Relaxed surfaces of MoSi2 (I4/mmm)

Miller indices refer to the conventional cell with roughly a = 3.2 Å, c = 7.8 Å. A slab's termination, or an adsorbate's site, needn't be the most stable one. Unless it was free, the lattice is the bulk crystal's, which may come from another functional.

A (001) slab with C added as an adsorbate (CMo8Si16), relaxed in RPBE with the first 12 atoms held:
25
Lattice="6.4618 0 0 0 6.4618 0 0 0 21.1386" pbc="T T F"
Si 0 0 6.149
Si 3.231 0 6.149
Si 0 3.231 6.149
Si 3.231 3.231 6.149
Mo 1.615 1.615 7.377
Mo 4.846 1.615 7.377
Mo 1.615 4.846 7.377
Mo 4.846 4.846 7.377
Si 0 0 8.683
Si 3.231 0 8.683
Si 0 3.231 8.683
Si 3.231 3.231 8.683
Si 1.639 1.615 9.961
Si 4.823 1.615 9.961
Si 1.605 4.846 9.97
Si 4.857 4.846 9.97
Mo 0 0.018 11.257
Mo 3.231 0.013 11.316
Mo 0 3.212 11.257
Mo 3.231 3.218 11.316
Si 1.662 4.846 12.527
Si 4.799 4.846 12.527
Si 1.766 1.615 12.619
Si 4.696 1.615 12.619
C 0 1.615 12.862

A (001) slab with O added as an adsorbate (Mo8OSi16), relaxed in RPBE with the first 12 atoms held:
25
Lattice="6.4618 0 0 0 6.4618 0 0 0 21.1386" pbc="T T F"
Si 0 0 6.149
Si 3.231 0 6.149
Si 0 3.231 6.149
Si 3.231 3.231 6.149
Mo 1.615 1.615 7.377
Mo 4.846 1.615 7.377
Mo 1.615 4.846 7.377
Mo 4.846 4.846 7.377
Si 0 0 8.683
Si 3.231 0 8.683
Si 0 3.231 8.683
Si 3.231 3.231 8.683
Si 4.846 1.629 9.965
Si 1.615 1.665 9.982
Si 1.615 4.797 9.982
Si 4.846 4.833 9.965
Mo 0.025 0 11.182
Mo 3.206 0 11.182
Mo 3.286 3.231 11.379
Mo 6.407 3.231 11.379
Si 1.615 1.616 12.514
Si 1.615 4.846 12.514
Si 4.846 1.348 12.599
Si 4.846 5.113 12.599
O 4.846 0 13.757

A (001) slab with O added as an adsorbate (Mo8OSi16), relaxed in RPBE with the first 12 atoms held:
25
Lattice="6.4618 0 0 0 6.4618 0 0 0 21.1386" pbc="T T F"
Si 0 0 6.149
Si 3.231 0 6.149
Si 0 3.231 6.149
Si 3.231 3.231 6.149
Mo 1.615 1.615 7.377
Mo 4.846 1.615 7.377
Mo 1.615 4.846 7.377
Mo 4.846 4.846 7.377
Si 0 0 8.683
Si 3.231 0 8.683
Si 0 3.231 8.683
Si 3.231 3.231 8.683
Si 4.847 1.618 9.943
Si 1.613 4.845 9.943
Si 1.613 1.618 9.97
Si 4.847 4.845 9.997
Mo 0.005 0.009 11.268
Mo 3.222 0.009 11.266
Mo 0.005 3.225 11.27
Mo 3.222 3.226 11.268
Si 4.843 1.618 12.43
Si 1.613 4.849 12.43
Si 4.846 4.847 12.566
Si 1.612 1.618 12.667
O 1.598 1.633 14.232
